Relaxed structures from a DFT study of the Σ27 (115)[1-10] symmetric tilt grain boundary in fluorite NiSi2

They can include metastable forms and reference structures, such as a clean host or a free molecule. Learned potentials proposed many of the starting structures, and made any amorphous part.

One form of the boundary (24 Ni and 48 Si atoms), relaxed in r2SCAN:
72
Lattice="3.8085 0 0 1.9043 9.8949 0 0 0 25.1182" pbc="T T T"
Si 0.952 2.433 0.216
Ni 4.761 8.249 0.502
Si 2.856 4.29 0.806
Si 4.761 6.083 1.37
Ni 2.856 2.079 1.474
Si 2.856 7.887 1.788
Si 4.761 9.778 2.243
Ni 2.856 5.731 2.631
Si 0.952 1.739 2.757
Si 2.856 3.535 3.354
Ni 2.856 9.402 3.496
Si 4.761 5.403 4.055
Si 2.856 7.203 4.446
Ni 0.952 3.145 4.573
Si 4.761 9.077 4.762
Si 0.952 0.967 5.253
Ni 4.761 7.062 5.727
Si 2.856 2.927 5.972
Si 2.856 0.637 6.669
Ni 0.952 3.933 6.966
Si 2.856 7.717 7.094
Si 4.761 6.043 7.738
Ni 0.952 0.105 7.866
Si 2.856 4.243 8.184
Si 0.952 2.352 8.621
Ni 2.856 6.409 9.083
Si 2.856 0.524 9.183
Si 2.856 8.617 9.686
Ni 2.856 2.71 9.97
Si 4.761 6.768 10.293
Si 2.856 4.886 10.791
Ni 4.761 8.989 11.008
Si 0.952 3.075 11.235
Si 2.856 1.278 11.785
Ni 4.761 5.241 12.082
Si 2.856 9.336 12.271
Si 4.761 7.462 12.775
Ni 0.952 1.646 13.061
Si 2.856 5.605 13.365
Si 0.952 3.812 13.929
Ni 2.856 7.816 14.033
Si 2.856 2.008 14.347
Si 0.952 0.117 14.802
Ni 2.856 4.164 15.19
Si 4.761 8.156 15.316
Si 2.856 6.36 15.914
Ni 2.856 0.493 16.055
Si 0.952 4.492 16.614
Si 2.856 2.692 17.005
Ni 4.761 6.75 17.132
Si 0.952 0.818 17.321
Si 4.761 8.928 17.812
Ni 0.952 2.833 18.286
Si 2.856 6.968 18.531
Si 2.856 9.258 19.228
Ni 4.761 5.962 19.525
Si 2.856 2.178 19.653
Si 0.952 3.852 20.297
Ni 4.761 9.79 20.425
Si 2.856 5.652 20.743
Si 4.761 7.543 21.18
Ni 2.856 3.486 21.642
Si 2.856 9.371 21.742
Si 2.856 1.278 22.245
Ni 2.856 7.185 22.53
Si 0.952 3.127 22.852
Si 2.856 5.008 23.35
Ni 0.952 0.906 23.567
Si 4.761 6.819 23.794
Si 2.856 8.617 24.344
Ni 0.952 4.654 24.641
Si 2.856 0.558 24.83

One form of the boundary (48 Ni and 96 Si atoms), relaxed in r2SCAN:
144
Lattice="7.6171 0 0 -1.9043 9.8949 0 0 0 25.1257" pbc="T T T"
Si 0.957 2.508 0.227
Si 4.758 2.511 0.233
Ni 4.762 8.337 0.525
Ni 0.954 8.345 0.557
Si 2.859 4.363 0.83
Si 6.663 4.372 0.82
Si 0.954 6.161 1.393
Si 4.761 6.162 1.383
Ni 2.857 2.149 1.484
Ni 6.666 2.165 1.483
Si -0.955 7.967 1.811
Si 2.862 7.969 1.811
Si 4.761 9.881 2.224
Si 0.953 9.875 2.309
Ni -0.955 5.801 2.661
Ni 2.862 5.802 2.66
Si 0.959 1.8 2.79
Si 4.755 1.807 2.796
Si 2.856 3.578 3.386
Si 6.666 3.601 3.383
Ni -0.961 9.49 3.531
Ni 2.868 9.495 3.533
Si 0.957 5.434 4.066
Si 4.759 5.463 4.084
Si -0.936 7.265 4.46
Si 2.838 7.267 4.459
Ni 0.963 3.17 4.601
Ni 4.751 3.192 4.602
Si 4.762 9.078 4.592
Si 0.953 9.108 4.765
Si 0.583 1 5.51
Si 5.122 1.009 5.505
Ni 0.951 7.064 5.762
Ni 4.759 7.163 5.795
Si 6.663 2.943 5.898
Si 2.86 2.905 5.97
Si 2.859 0.632 6.599
Si 4.762 9.277 6.873
Ni 0.926 3.783 7.036
Ni 4.785 3.791 7.039
Si -0.887 7.613 7.139
Si 2.79 7.607 7.135
Si 0.947 5.903 7.728
Si 4.766 5.924 7.719
Ni 0.94 0.039 7.838
Ni 4.773 0.028 7.84
Si 2.859 4.12 8.207
Si 6.661 4.131 8.238
Si 4.779 2.245 8.685
Si 0.932 2.25 8.692
Si 2.858 0.435 9.145
Ni -0.95 6.331 9.083
Ni 2.855 6.312 9.072
Si 6.663 0.479 9.191
Si -0.938 8.539 9.708
Si 2.842 8.526 9.709
Ni 2.859 2.597 10.005
Ni 6.661 2.633 10.044
Si 0.956 6.684 10.306
Si 4.757 6.676 10.299
Si 2.858 4.795 10.8
Si 6.661 4.817 10.814
Ni 0.956 8.917 11.011
Ni 4.758 8.911 10.996
Si 0.96 2.99 11.272
Si 4.752 2.984 11.285
Si 2.862 1.188 11.827
Si 6.658 1.185 11.832
Ni 0.958 5.163 12.094
Ni 4.753 5.159 12.104
Si -0.954 9.249 12.272
Si 2.858 9.257 12.289
Si 0.955 7.384 12.796
Si 4.756 7.386 12.79
Ni 0.951 1.557 13.087
Ni 4.759 1.55 13.12
Si -0.951 5.523 13.383
Si 2.853 5.532 13.393
Si 0.952 3.732 13.946
Si 4.759 3.734 13.956
Ni -0.953 7.73 14.046
Ni 2.856 7.746 14.047
Si 2.851 1.925 14.374
Si 6.668 1.928 14.374
Si 0.952 0.014 14.787
Si 4.76 0.02 14.872
Ni 2.851 4.093 15.223
Ni 6.668 4.094 15.224
Si 0.958 8.088 15.359
Si 4.754 8.095 15.353
Si -0.953 6.294 15.946
Si 2.857 6.317 15.949
Ni 2.845 0.4 16.096
Ni 6.674 0.405 16.094
Si 0.954 4.432 16.647
Si 4.756 4.461 16.629
Si 2.875 2.628 17.022
Si 6.649 2.63 17.023
Si 0.951 0.817 17.155
Ni 0.962 6.703 17.165
Ni 4.75 6.725 17.164
Si 4.76 0.787 17.328
Si 0.591 8.886 18.068
Si 5.13 8.895 18.073
Ni 4.762 2.83 18.325
Ni 0.954 2.732 18.358
Si -0.95 6.952 18.461
Si 2.853 6.99 18.533
Si 2.853 9.263 19.162
Si 0.951 0.618 19.436
Ni 0.928 6.104 19.602
Ni 4.787 6.112 19.599
Si 2.923 2.288 19.698
Si 6.6 2.282 19.701
Si 0.946 3.971 20.282
Si 4.765 3.992 20.291
Ni 0.939 9.867 20.403
Ni 4.773 9.855 20.4
Si -0.948 5.764 20.801
Si 2.854 5.775 20.77
Si 0.933 7.65 21.247
Si 4.781 7.644 21.255
Ni 2.858 3.583 21.635
Ni 6.663 3.564 21.646
Si 2.855 9.46 21.707
Si -0.95 9.416 21.754
Si 2.87 1.369 22.272
Si 6.65 1.356 22.271
Ni -0.948 7.262 22.606
Ni 2.853 7.298 22.568
Si 0.956 3.219 22.862
Si 4.757 3.211 22.869
Si -0.949 5.078 23.377
Si 2.855 5.1 23.363
Ni 0.955 0.984 23.559
Ni 4.757 0.978 23.574
Si 0.961 6.911 23.848
Si 4.753 6.905 23.835
Si -0.945 8.71 24.395
Si 2.851 8.707 24.39
Ni 0.96 4.736 24.666
Ni 4.755 4.732 24.657
Si 6.666 0.646 24.835
Si 2.855 0.638 24.852

One form of the boundary (48 Ni and 96 Si atoms), relaxed in r2SCAN:
144
Lattice="7.6171 0 0 1.9043 9.8949 0 0 0 25.2067" pbc="T T T"
Si 2.855 0.649 0.008
Si 6.67 0.647 0.021
Si 0.949 2.519 0.53
Si 4.759 2.505 0.543
Ni 4.751 8.331 0.792
Ni 8.599 8.341 0.806
Si 2.86 4.369 1.116
Si 6.667 4.358 1.107
Si 4.763 6.162 1.674
Si 8.576 6.167 1.671
Ni 2.85 2.162 1.788
Ni 6.662 2.157 1.783
Si 6.675 7.94 2.04
Si 2.866 7.979 2.099
Si 4.782 9.872 2.513
Si 8.597 9.87 2.575
Ni 6.67 5.791 2.933
Ni 2.86 5.815 2.956
Si 0.94 1.799 3.09
Si 4.762 1.776 3.149
Si 2.849 3.605 3.672
Si 6.644 3.581 3.678
Ni 6.692 9.421 3.716
Ni 2.887 9.494 3.829
Si 8.562 5.45 4.349
Si 4.772 5.502 4.373
Si 6.695 7.283 4.743
Si 2.858 7.304 4.759
Ni 0.915 3.177 4.899
Ni 4.752 3.248 4.91
Si 4.838 9.138 4.881
Si 8.547 9.105 5.027
Si 1.339 1 5.799
Ni 8.583 7.065 6.061
Ni 4.771 7.197 6.097
Si 2.759 3.093 6.207
Si 6.666 2.903 6.276
Si 4.483 1.535 6.476
Si 6.725 0.557 6.897
Si 4.796 9.345 7.146
Ni 4.712 3.732 7.385
Ni 0.923 3.825 7.361
Si 2.81 7.623 7.434
Si 6.729 7.619 7.435
Si 4.75 5.92 8.003
Si 8.56 5.942 8.048
Ni 0.985 0.031 8.165
Ni 4.768 0.013 8.218
Si 6.638 4.139 8.538
Si 2.821 4.15 8.567
Si 0.969 2.257 8.996
Si 4.737 2.232 9.057
Ni 2.853 6.328 9.39
Ni 6.645 6.319 9.387
Si 6.689 0.426 9.481
Si 2.85 0.461 9.537
Si 2.85 8.527 10.037
Si 6.671 8.51 10.058
Ni 6.66 2.601 10.309
Ni 2.854 2.632 10.357
Si 4.753 6.683 10.625
Si 8.558 6.677 10.62
Si 2.857 4.822 11.138
Si 6.657 4.801 11.118
Ni 4.756 8.909 11.346
Ni 8.572 8.898 11.34
Si 0.935 2.986 11.588
Si 4.769 3.002 11.6
Si 6.66 1.183 12.128
Si 2.844 1.188 12.156
Ni 4.764 5.168 12.425
Ni 8.56 5.157 12.416
Si 2.852 9.248 12.624
Si 6.667 9.246 12.611
Si 4.762 7.39 13.146
Si 8.572 7.376 13.133
Ni 0.923 1.554 13.41
Ni 4.77 1.564 13.396
Si 2.854 5.537 13.71
Si 6.661 5.526 13.719
Si 0.945 3.728 14.275
Si 4.759 3.733 14.277
Ni 2.859 7.738 14.387
Ni 6.671 7.733 14.392
Si 2.847 1.955 14.644
Si 6.655 1.916 14.702
Si 4.739 0.023 15.116
Si 0.924 0.025 15.178
Ni 2.852 4.103 15.536
Ni 6.662 4.08 15.559
Si 8.582 8.096 15.694
Si 4.76 8.119 15.752
Ni 2.829 0.474 16.319
Si 2.878 6.314 16.281
Si 6.672 6.29 16.276
Ni 6.635 0.401 16.432
Si 0.96 4.445 16.952
Si 4.75 4.393 16.976
Si 2.826 2.612 17.346
Si 6.663 2.591 17.363
Si 4.683 0.757 17.484
Ni 4.769 6.647 17.513
Ni 8.607 6.718 17.503
Si 0.975 0.79 17.631
Si 8.183 8.894 18.402
Ni 4.75 2.698 18.701
Ni 0.938 2.83 18.664
Si 6.762 6.802 18.81
Si 2.855 6.992 18.879
Si 5.038 8.36 19.079
Si 2.797 9.338 19.501
Si 4.725 0.55 19.749
Si 2.793 2.276 20.039
Si 6.711 2.272 20.037
Ni 8.599 6.07 19.964
Ni 4.809 6.163 19.988
Si 4.771 3.975 20.607
Si 0.962 3.953 20.652
Ni 4.754 9.882 20.822
Ni 8.537 9.864 20.768
Si 2.883 5.756 21.142
Si 6.701 5.745 21.17
Si 8.553 7.638 21.599
Si 4.784 7.663 21.66
Ni 2.877 3.575 21.99
Ni 6.668 3.567 21.993
Si 6.671 9.434 22.14
Si 2.833 9.468 22.085
Si 6.672 1.367 22.641
Si 2.85 1.385 22.661
Ni 2.861 7.293 22.913
Ni 6.668 7.263 22.96
Si 0.963 3.218 23.224
Si 4.769 3.212 23.229
Si 2.864 5.094 23.721
Si 6.664 5.073 23.741
Ni 0.95 0.996 23.943
Ni 4.766 0.985 23.949
Si 4.752 6.893 24.203
Si 8.586 6.909 24.192
Si 2.861 8.712 24.731
Si 6.678 8.706 24.759
Ni 0.962 4.738 25.02
Ni 4.758 4.726 25.029

One form of the boundary (22 Ni and 44 Si atoms), relaxed in r2SCAN:
66
Lattice="3.8085 0 0 1.9043 9.8949 0 0 0 23.0795" pbc="T T T"
Si 0.952 1.357 0.293
Ni 4.761 7.307 0.686
Si 2.856 3.166 0.814
Si 4.761 5.04 1.371
Ni 2.856 0.971 1.524
Si 2.856 6.806 1.871
Ni 2.856 4.585 2.584
Si 4.761 8.749 2.624
Si 0.952 0.568 2.829
Si 2.856 2.36 3.391
Si 0.952 4.105 3.88
Si 2.856 7.701 4.079
Ni 0.952 1.992 4.595
Si 2.856 5.457 4.785
Ni 4.761 8.582 4.968
Si 2.856 0.922 5.606
Ni 0.952 4.88 6.037
Si 2.856 8.968 6.241
Si 4.761 7.082 6.71
Ni 0.952 1.229 7.023
Si 2.856 5.186 7.303
Si 0.952 3.385 7.771
Ni 2.856 7.426 8.042
Si 2.856 1.596 8.22
Si 2.856 9.648 8.753
Ni 2.856 3.743 9.149
Si 4.761 7.789 9.277
Si 2.856 5.959 9.826
Ni 2.856 0.1 10.015
Si 0.952 4.1 10.384
Si 2.856 2.247 10.904
Ni 4.761 6.319 11.097
Si 0.952 0.464 11.292
Si 4.761 8.538 11.833
Ni 0.952 2.588 12.225
Si 2.856 6.729 12.354
Si 0.952 4.855 12.911
Ni 2.856 8.924 13.063
Si 2.856 3.089 13.411
Ni 2.856 5.309 14.124
Si 0.952 1.146 14.164
Si 4.761 9.327 14.368
Si 2.856 7.535 14.931
Si 4.761 5.79 15.42
Si 2.856 2.194 15.618
Ni 4.761 7.903 16.135
Si 2.856 4.438 16.324
Ni 0.952 1.313 16.508
Si 2.856 8.973 17.146
Ni 4.761 5.015 17.577
Si 2.856 0.927 17.781
Si 0.952 2.812 18.25
Ni 4.761 8.666 18.563
Si 2.856 4.709 18.843
Si 4.761 6.509 19.31
Ni 2.856 2.469 19.581
Si 2.856 8.299 19.759
Si 2.856 0.247 20.293
Ni 2.856 6.152 20.689
Si 0.952 2.106 20.817
Si 2.856 3.936 21.366
Ni 2.856 9.795 21.555
Si 4.761 5.794 21.924
Si 2.856 7.648 22.444
Ni 0.952 3.576 22.637
Si 4.761 9.431 22.832

One form of the boundary (24 Ni and 48 Si atoms), relaxed in r2SCAN:
72
Lattice="3.8085 0 0 1.9043 9.8949 0 0 0 25.2177" pbc="T T T"
Ni 0 0 0.167
Si 3.809 5.857 0.376
Si 1.904 7.702 0.905
Ni 3.809 3.675 1.232
Si 3.809 9.535 1.46
Si 3.809 1.456 2.018
Ni 3.809 7.332 2.151
Si 1.904 3.273 2.503
Si 3.809 5.185 2.979
Ni 1.904 1.084 3.277
Si 1.904 6.96 3.455
Si 3.809 8.77 4.045
Ni 1.904 4.779 4.279
Si 3.809 0.686 4.701
Si 1.904 2.501 5.103
Ni 1.904 8.339 5.218
Si 3.809 4.319 5.352
Ni 3.809 2.235 6.471
Si 1.904 6.135 6.471
Si 3.809 7.809 6.471
Si 3.809 4.319 7.59
Ni 1.904 8.339 7.725
Si 1.904 2.501 7.839
Si 3.809 0.686 8.241
Ni 1.904 4.779 8.663
Si 3.809 8.77 8.897
Si 1.904 6.96 9.488
Ni 1.904 1.084 9.665
Si 3.809 5.185 9.963
Si 1.904 3.273 10.44
Ni 3.809 7.332 10.791
Si 3.809 1.456 10.924
Si 3.809 9.535 11.482
Ni 3.809 3.675 11.71
Si 1.904 7.702 12.038
Si 3.809 5.857 12.567
Ni 0 0 12.776
Si 1.904 4.038 12.985
Si 3.809 2.193 13.513
Ni 1.904 6.22 13.841
Si 1.904 0.36 14.069
Si 1.904 8.439 14.627
Ni 1.904 2.563 14.76
Si 3.809 6.621 15.111
Si 1.904 4.71 15.588
Ni 3.809 8.811 15.886
Si 3.809 2.935 16.064
Si 1.904 1.125 16.654
Ni 3.809 5.116 16.888
Si 1.904 9.209 17.31
Si 3.809 7.394 17.712
Ni 3.809 1.556 17.826
Si 1.904 5.576 17.961
Si 1.904 2.086 19.08
Si 3.809 3.76 19.08
Ni 1.904 7.66 19.08
Si 1.904 5.576 20.199
Ni 3.809 1.556 20.334
Si 3.809 7.394 20.448
Si 1.904 9.209 20.85
Ni 3.809 5.116 21.272
Si 1.904 1.125 21.506
Si 3.809 2.935 22.096
Ni 3.809 8.811 22.274
Si 1.904 4.71 22.572
Si 3.809 6.621 23.049
Ni 1.904 2.563 23.4
Si 1.904 8.439 23.533
Si 1.904 0.36 24.091
Ni 1.904 6.22 24.319
Si 3.809 2.193 24.647
Si 1.904 4.038 25.175

The cleaved cell (24 Ni and 48 Si atoms, net moment 0.5 μB), relaxed in r2SCAN:
72
Lattice="3.8085 0 0 1.9043 9.8949 0 0 0 38.1182" pbc="T T F"
Si 2.858 3.104 6.812
Si 2.858 0.718 7.414
Ni 0.954 3.975 7.73
Si 2.858 7.789 7.958
Si 4.762 6.224 8.286
Ni 0.954 0.148 8.636
Si 2.858 4.28 8.983
Si 0.954 2.374 9.314
Si 2.858 0.549 9.925
Ni 2.858 6.394 9.91
Si 2.858 8.623 10.43
Ni 2.858 2.718 10.783
Si 4.762 6.749 11.074
Si 2.858 4.886 11.587
Ni 4.762 8.988 11.77
Si 0.954 3.083 12.026
Si 2.858 1.271 12.551
Ni 4.762 5.235 12.902
Si 2.858 9.331 13.025
Si 4.762 7.46 13.538
Ni 0.954 1.631 13.847
Si 2.858 5.606 14.153
Si 0.954 3.795 14.71
Ni 2.858 7.823 14.803
Si 2.858 1.999 15.118
Si 0.954 0.109 15.579
Ni 2.858 4.151 15.971
Si 4.762 8.157 16.079
Si 2.858 6.353 16.675
Ni 2.858 0.486 16.833
Si 0.954 4.481 17.387
Si 2.858 2.682 17.782
Ni 4.762 6.747 17.896
Si 0.954 0.808 18.095
Si 4.762 8.921 18.59
Ni 0.954 2.822 19.063
Si 2.858 6.951 19.297
Si 2.858 9.237 20.007
Ni 4.762 5.933 20.281
Si 2.858 2.154 20.42
Si 0.954 3.829 21.075
Ni 4.762 9.763 21.193
Si 2.858 5.63 21.508
Si 4.762 7.517 21.95
Ni 2.858 3.458 22.393
Si 2.858 9.348 22.524
Si 2.858 1.258 23.019
Ni 2.858 7.158 23.293
Si 0.954 3.098 23.603
Si 2.858 4.98 24.104
Ni 0.954 0.894 24.335
Si 4.762 6.799 24.565
Si 2.858 8.605 25.109
Ni 0.954 4.616 25.359
Si 2.858 0.559 25.626
Si 0.954 2.415 26.125
Ni 4.762 8.249 26.365
Si 2.858 4.264 26.656
Si 4.762 6.066 27.191
Ni 2.858 2.083 27.385
Si 2.858 7.906 27.674
Si 4.762 9.76 28.157
Ni 2.858 5.723 28.397
Si 0.954 1.715 28.706
Si 2.858 3.557 29.328
Ni 2.858 9.415 29.339
Si 4.762 5.334 29.853
Si 2.858 7.212 30.238
Ni 0.954 3.114 30.419
Si 4.762 9.28 30.921
Si 0.954 0.965 31.214
Ni 4.762 7.062 31.306

The cleaved cell (24 Ni and 48 Si atoms), relaxed in r2SCAN:
72
Lattice="3.8085 0 0 1.9043 9.8949 0 0 0 38.1182" pbc="T T F"
Ni 0.954 4.078 6.6
Si 2.858 7.862 6.7
Si 4.762 6.29 6.998
Ni 0.954 0.129 7.472
Si 2.858 4.228 7.669
Si 0.954 2.35 8.047
Si 2.858 0.577 8.563
Ni 2.858 6.424 8.592
Si 2.858 8.63 9.191
Ni 2.858 2.738 9.509
Si 4.762 6.769 9.77
Si 2.858 4.913 10.261
Ni 4.762 9.007 10.5
Si 0.954 3.083 10.724
Si 2.858 1.285 11.252
Ni 4.762 5.253 11.581
Si 2.858 9.33 11.755
Si 4.762 7.472 12.253
Ni 0.954 1.633 12.556
Si 2.858 5.604 12.846
Si 0.954 3.807 13.389
Ni 2.858 7.81 13.532
Si 2.858 1.998 13.818
Si 0.954 0.105 14.283
Ni 2.858 4.151 14.665
Si 4.762 8.142 14.8
Si 2.858 6.346 15.393
Ni 2.858 0.477 15.536
Si 0.954 4.478 16.079
Si 2.858 2.682 16.469
Ni 4.762 6.735 16.624
Si 0.954 0.807 16.794
Si 4.762 8.917 17.295
Ni 0.954 2.821 17.756
Si 2.858 6.956 18.011
Si 2.858 9.246 18.709
Ni 4.762 5.959 19.024
Si 2.858 2.167 19.116
Si 0.954 3.838 19.765
Ni 4.762 9.777 19.901
Si 2.858 5.645 20.235
Si 4.762 7.541 20.679
Ni 2.858 3.465 21.096
Si 2.858 9.364 21.228
Si 2.858 1.266 21.722
Ni 2.858 7.185 22.032
Si 0.954 3.11 22.304
Si 2.858 4.992 22.797
Ni 0.954 0.901 23.045
Si 4.762 6.825 23.298
Si 2.858 8.625 23.849
Ni 0.954 4.63 24.064
Si 2.858 0.564 24.328
Si 0.954 2.426 24.81
Ni 4.762 8.276 25.126
Si 2.858 4.276 25.345
Si 4.762 6.084 25.885
Ni 2.858 2.087 26.082
Si 2.858 7.928 26.427
Si 4.762 9.788 26.898
Ni 2.858 5.732 27.113
Si 0.954 1.735 27.384
Si 2.858 3.557 27.942
Ni 2.858 9.461 28.148
Si 4.762 5.345 28.476
Si 2.858 7.198 28.999
Ni 0.954 3.146 29.159
Si 4.762 9.058 29.496
Si 0.954 1.009 30.002
Ni 4.762 6.907 30.047
Si 2.858 2.811 30.478
Si 2.858 0.566 31.518
